Relaxed structures: F-43m ZnS(111)A on P-3m1 AgScSe2(10-10)

4 cells of ZnS(111)A on 2 of AgScSe2(10-10), with [1-10] along [1-21-3]; the film is strained by +2.3% and +0.2% in the plane and −0.7% along its normal. The learned potential PET-MAD placed the film on the substrate, for up to three pairs of terminations. DFT then relaxed up to 6 Å on each side of the interface, with the rest of the substrate held and the rest of the film rigid, and the same atoms of each slab alone.

The interface (14 Ag, 32 S, 14 Sc, 28 Se and 32 Zn atoms), relaxed in r2SCAN+rVV10:
120
Lattice="3.8851 6.591 0 -3.8851 6.591 0 0 0 61.44" pbc="T T F"
Se -1.942 8.192 6.903
Se 1.943 8.192 6.903
Sc -0.001 2.927 8.086
Ag -0.004 6.527 8.143
Sc -0.001 9.518 8.086
Ag -0.004 13.118 8.143
Se -1.944 4.685 8.997
Se 1.941 4.685 8.997
Se 0 1.694 10.382
Se 0 8.285 10.382
Ag -1.945 6.482 11.321
Ag 1.94 6.482 11.321
Sc -1.943 9.883 11.382
Sc 1.942 9.883 11.382
Se 0 4.833 12.494
Se 0 11.424 12.494
Se -1.942 8.349 13.616
Se 1.942 8.349 13.616
Ag 0 0 14.737
Sc 0 3.295 14.737
Ag 0 6.591 14.737
Sc 0 9.886 14.737
Se -1.942 4.833 15.859
Se 1.942 4.833 15.859
Se 0 1.758 16.98
Se 0 8.349 16.98
Sc -1.942 3.295 18.102
Sc 1.943 3.295 18.102
Ag -1.942 6.591 18.102
Ag 1.942 6.591 18.102
Se 0 4.833 19.223
Se 0 11.424 19.223
Se -1.942 8.349 20.345
Se 1.942 8.349 20.345
Ag 0 0 21.466
Sc 0 3.295 21.466
Ag 0 6.591 21.466
Sc 0 9.886 21.466
Se -1.942 4.833 22.588
Se 1.942 4.833 22.588
Se 0 1.758 23.71
Se 0 8.349 23.71
Ag 2.064 6.487 24.806
Sc -1.903 9.847 24.836
Sc 1.909 9.856 24.809
Ag -2.148 6.465 24.883
Se 0 4.839 25.999
Se -0.003 11.258 26.137
Se 2.032 8.236 26.942
Se -2.074 8.232 26.981
Sc -0.07 3.223 28.029
Ag 1.959 5.862 28.183
Sc -0.01 9.4 28.302
Ag -1.074 6.414 28.579
Se -2.003 4.28 29.579
Se 1.867 3.804 29.745
S 0.646 7.593 29.89
Zn -1.841 4.219 31.974
Zn 0.056 7.495 32.037
Zn 1.93 4.244 32.097
Zn 0.034 0.927 32.616
S 0.045 11.851 32.834
S 0.025 5.311 32.879
S -1.865 8.59 32.892
S 1.985 8.645 32.922
Zn 0.048 5.282 35.195
Zn -1.871 8.567 35.225
Zn 2.002 8.602 35.242
Zn 0.044 11.858 35.189
S 0.073 3.073 35.97
S -1.899 6.349 35.959
S 1.996 6.367 35.953
S 0.053 9.662 35.969
Zn 0.056 3.05 38.291
Zn -1.887 6.346 38.291
Zn 1.998 6.346 38.291
Zn 0.056 9.641 38.291
S 0.056 0.838 39.04
S -1.887 4.134 39.04
S 1.998 4.134 39.04
S 0.056 7.429 39.04
Zn 0.056 0.853 41.369
Zn -1.887 4.149 41.369
Zn 1.998 4.149 41.369
Zn 0.056 7.444 41.369
S 0.056 5.232 42.119
S -1.887 8.528 42.119
S 1.998 8.528 42.119
S 0.056 11.823 42.119
Zn 0.056 5.247 44.448
Zn -1.887 8.543 44.448
Zn 1.998 8.543 44.448
Zn 0.056 11.838 44.448
S 0.056 3.035 45.197
S -1.887 6.331 45.197
S 1.998 6.331 45.197
S 0.056 9.626 45.197
Zn 0.056 3.05 47.526
Zn -1.887 6.346 47.526
Zn 1.998 6.346 47.526
Zn 0.056 9.641 47.526
S 0.056 0.838 48.276
S -1.887 4.134 48.276
S 1.998 4.134 48.276
S 0.056 7.429 48.276
Zn 0.05 0.812 50.61
Zn -1.909 4.137 50.609
Zn 2.012 4.136 50.608
Zn 0.05 7.42 50.592
S 0.05 11.799 51.336
S 0.052 5.191 51.359
S -1.905 8.511 51.361
S 2.004 8.511 51.361
Zn 0.048 5.643 53.629
Zn -1.482 8.268 53.623
Zn 1.581 8.268 53.622
Zn 0.048 11.796 53.688
S -1.919 6.263 54.529
S 2.015 6.262 54.526
S 0.049 9.623 54.538

The strained slab of F-43m ZnS(111)A alone (32 S and 32 Zn atoms), relaxed in r2SCAN+rVV10:
64
Lattice="3.8851 6.591 0 -3.8851 6.591 0 0 0 38.4" pbc="T T F"
S -1.884 6.369 7.179
Zn 0.321 0.749 8.607
Zn -1.885 4.44 8.609
Zn -0.203 7.341 8.609
S 1.999 8.568 9.073
Zn 1.999 4.213 9.48
S 0.066 5.266 9.684
S -1.886 8.6 9.681
S 0.047 11.857 9.682
Zn 1.998 8.559 11.519
Zn 0.066 5.26 11.997
Zn -1.887 8.579 11.993
Zn 0.046 11.851 11.995
S -0.004 3.017 12.612
S 1.998 6.415 12.614
S 0.115 9.609 12.612
S -1.887 6.35 12.663
Zn 0.055 3.034 14.954
Zn -1.888 6.33 14.954
Zn 1.997 6.33 14.954
Zn 0.055 9.625 14.954
S 0.055 0.822 15.703
S -1.888 4.118 15.703
S 1.997 4.118 15.703
S 0.055 7.413 15.703
Zn 0.055 0.837 18.032
Zn -1.888 4.133 18.032
Zn 1.997 4.133 18.032
Zn 0.055 7.428 18.032
S 0.055 5.216 18.782
S -1.888 8.512 18.782
S 1.997 8.512 18.782
S 0.055 11.807 18.782
Zn 0.055 5.231 21.11
Zn -1.888 8.527 21.11
Zn 1.997 8.527 21.11
Zn 0.055 11.822 21.11
S 0.055 3.019 21.86
S -1.888 6.315 21.86
S 1.997 6.315 21.86
S 0.055 9.611 21.86
Zn 0.055 3.034 24.189
Zn -1.888 6.33 24.189
Zn 1.997 6.33 24.189
Zn 0.055 9.625 24.189
S 0.055 0.822 24.938
S -1.888 4.118 24.938
S 1.997 4.118 24.938
S 0.055 7.413 24.938
Zn 0.049 0.796 27.272
Zn -1.91 4.121 27.272
Zn 2.011 4.12 27.271
Zn 0.049 7.404 27.255
S 0.051 5.175 28.021
S -1.906 8.495 28.023
S 2.003 8.495 28.024
S 0.049 11.783 27.998
Zn 0.047 5.627 30.292
Zn -1.483 8.252 30.286
Zn 1.58 8.252 30.284
Zn 0.047 11.78 30.35
S -1.92 6.247 31.192
S 2.014 6.246 31.189
S 0.048 9.607 31.201

The interface (14 Ag, 32 S, 14 Sc, 28 Se and 32 Zn atoms), relaxed in r2SCAN+rVV10:
120
Lattice="3.8851 6.591 0 -3.8851 6.591 0 0 0 61.44" pbc="T T F"
Se -1.942 8.192 6.913
Se 1.943 8.192 6.913
Sc -0.001 2.927 8.096
Sc -0.001 9.518 8.096
Ag -0.004 6.527 8.154
Ag -0.004 13.118 8.154
Se -1.944 4.685 9.008
Se 1.941 4.685 9.008
Se 0 1.694 10.392
Se 0 8.285 10.392
Ag -1.945 6.482 11.332
Ag 1.94 6.482 11.332
Sc -1.943 9.883 11.393
Sc 1.942 9.883 11.393
Se 0 4.833 12.505
Se 0 11.424 12.505
Se -1.942 8.349 13.627
Se 1.942 8.349 13.627
Ag 0 0 14.748
Sc 0 3.295 14.748
Ag 0 6.591 14.748
Sc 0 9.886 14.748
Se -1.942 4.833 15.87
Se 1.942 4.833 15.87
Se 0 1.758 16.991
Se 0 8.349 16.991
Sc -1.942 3.295 18.113
Sc 1.943 3.295 18.113
Ag -1.942 6.591 18.113
Ag 1.942 6.591 18.113
Se 0 4.833 19.234
Se 0 11.424 19.234
Se -1.942 8.349 20.356
Se 1.942 8.349 20.356
Ag 0 0 21.477
Sc 0 3.295 21.477
Ag 0 6.591 21.477
Sc 0 9.886 21.477
Se -1.942 4.833 22.599
Se 1.942 4.833 22.599
Se 0 1.758 23.72
Se 0 8.349 23.72
Sc -1.946 3.312 24.81
Sc 1.943 3.312 24.81
Ag -1.955 6.705 24.971
Ag 1.952 6.704 24.968
Se -0.003 4.904 25.823
Se -0.003 11.471 25.849
Se -1.949 8.49 27.211
Se 1.939 8.49 27.211
Sc -0.007 3.644 28.092
Ag -0.007 0.156 28.158
Ag -0.008 6.775 28.231
Sc -0.007 10.211 28.15
Se -1.946 5.051 29.157
Se 1.929 5.051 29.156
Zn -2.086 4.985 31.808
Zn 2.019 4.983 31.808
Zn -0.04 1.485 32.038
S -0.034 3.825 32.139
S -1.871 7.221 32.091
S 1.793 7.218 32.091
S -0.033 10.283 32.092
Zn -1.965 7.151 34.423
Zn 1.887 7.15 34.423
Zn -0.036 10.422 34.412
Zn -0.037 3.846 34.514
S -0.039 6.065 35.209
S -1.975 9.357 35.216
S 1.902 9.356 35.216
S -0.039 12.651 35.193
Zn -0.037 6.079 37.537
Zn -1.98 9.375 37.537
Zn 1.905 9.375 37.537
Zn -0.038 12.67 37.537
S -0.038 1.7 38.286
S -1.98 4.996 38.286
S 1.905 4.996 38.286
S -0.038 8.291 38.286
Zn -0.037 1.685 40.615
Zn -1.98 4.981 40.615
Zn 1.905 4.981 40.615
Zn -0.038 8.276 40.615
S -0.038 3.897 41.365
S -1.98 7.193 41.365
S 1.905 7.193 41.365
S -0.038 10.488 41.365
Zn -0.037 3.882 43.694
Zn -1.98 7.178 43.694
Zn 1.905 7.178 43.694
Zn -0.038 10.473 43.694
S -0.038 6.094 44.443
S -1.98 9.39 44.443
S 1.905 9.39 44.443
S -0.038 12.685 44.443
Zn -0.037 6.079 46.772
Zn -1.98 9.375 46.772
Zn 1.905 9.375 46.772
Zn -0.038 12.67 46.772
S -0.038 1.7 47.521
S -1.98 4.996 47.521
S 1.905 4.996 47.521
S -0.038 8.291 47.521
Zn -0.042 1.73 49.848
Zn -1.959 4.99 49.85
Zn -0.04 8.3 49.843
Zn 1.876 4.992 49.851
S -1.986 7.217 50.535
S 1.905 7.217 50.541
S -0.042 10.521 50.532
S -0.043 3.917 50.738
Zn -2.129 7.149 52.838
Zn 2.041 7.152 52.846
Zn -0.045 10.698 52.83
Zn -0.054 3.914 53.138
S -0.044 6.215 53.693
S -1.906 9.402 53.712
S 1.804 9.397 53.72
S -0.044 12.744 53.798
Zn -0.054 8.338 54.483

The strained slab of F-43m ZnS(111)A alone (32 S and 32 Zn atoms), relaxed in r2SCAN+rVV10:
64
Lattice="3.8851 6.591 0 -3.8851 6.591 0 0 0 35.84" pbc="T T F"
Zn -0.051 1.479 6.679
Zn -2.111 4.968 6.677
Zn 2.009 4.969 6.678
S -0.05 3.826 6.808
S -1.886 7.188 6.77
S 1.785 7.189 6.769
S -0.05 10.267 6.775
Zn -1.978 7.141 9.094
Zn 1.885 7.141 9.094
Zn -0.048 10.415 9.098
Zn -0.048 3.839 9.19
S -0.047 6.058 9.893
S -1.988 9.346 9.894
S 1.892 9.346 9.894
S -0.047 12.642 9.885
Zn -0.045 6.066 12.216
Zn -1.988 9.361 12.216
Zn 1.897 9.361 12.216
Zn -0.045 12.657 12.216
S -0.045 1.687 12.966
S -1.988 4.982 12.966
S 1.897 4.982 12.966
S -0.045 8.278 12.966
Zn -0.045 1.672 15.294
Zn -1.988 4.967 15.294
Zn 1.897 4.967 15.294
Zn -0.045 8.263 15.294
S -0.045 3.884 16.044
S -1.988 7.179 16.044
S 1.897 7.179 16.044
S -0.045 10.475 16.044
Zn -0.045 3.869 18.373
Zn -1.988 7.164 18.373
Zn 1.897 7.164 18.373
Zn -0.045 10.46 18.373
S -0.045 6.081 19.122
S -1.988 9.376 19.122
S 1.897 9.376 19.122
S -0.045 12.672 19.122
Zn -0.045 6.066 21.451
Zn -1.988 9.361 21.451
Zn 1.897 9.361 21.451
Zn -0.045 12.657 21.451
S -0.045 1.687 22.201
S -1.988 4.982 22.201
S 1.897 4.982 22.201
S -0.045 8.278 22.201
Zn -0.05 1.717 24.528
Zn -1.966 4.977 24.529
Zn 1.868 4.978 24.531
Zn -0.048 8.286 24.522
S -1.994 7.203 25.215
S 1.897 7.203 25.221
S -0.049 10.507 25.211
S -0.05 3.904 25.418
Zn -2.137 7.135 27.518
Zn 2.033 7.138 27.526
Zn -0.053 10.684 27.509
Zn -0.062 3.9 27.817
S -0.051 6.201 28.373
S -1.914 9.388 28.392
S 1.796 9.383 28.399
S -0.052 12.73 28.477
Zn -0.062 8.325 29.163
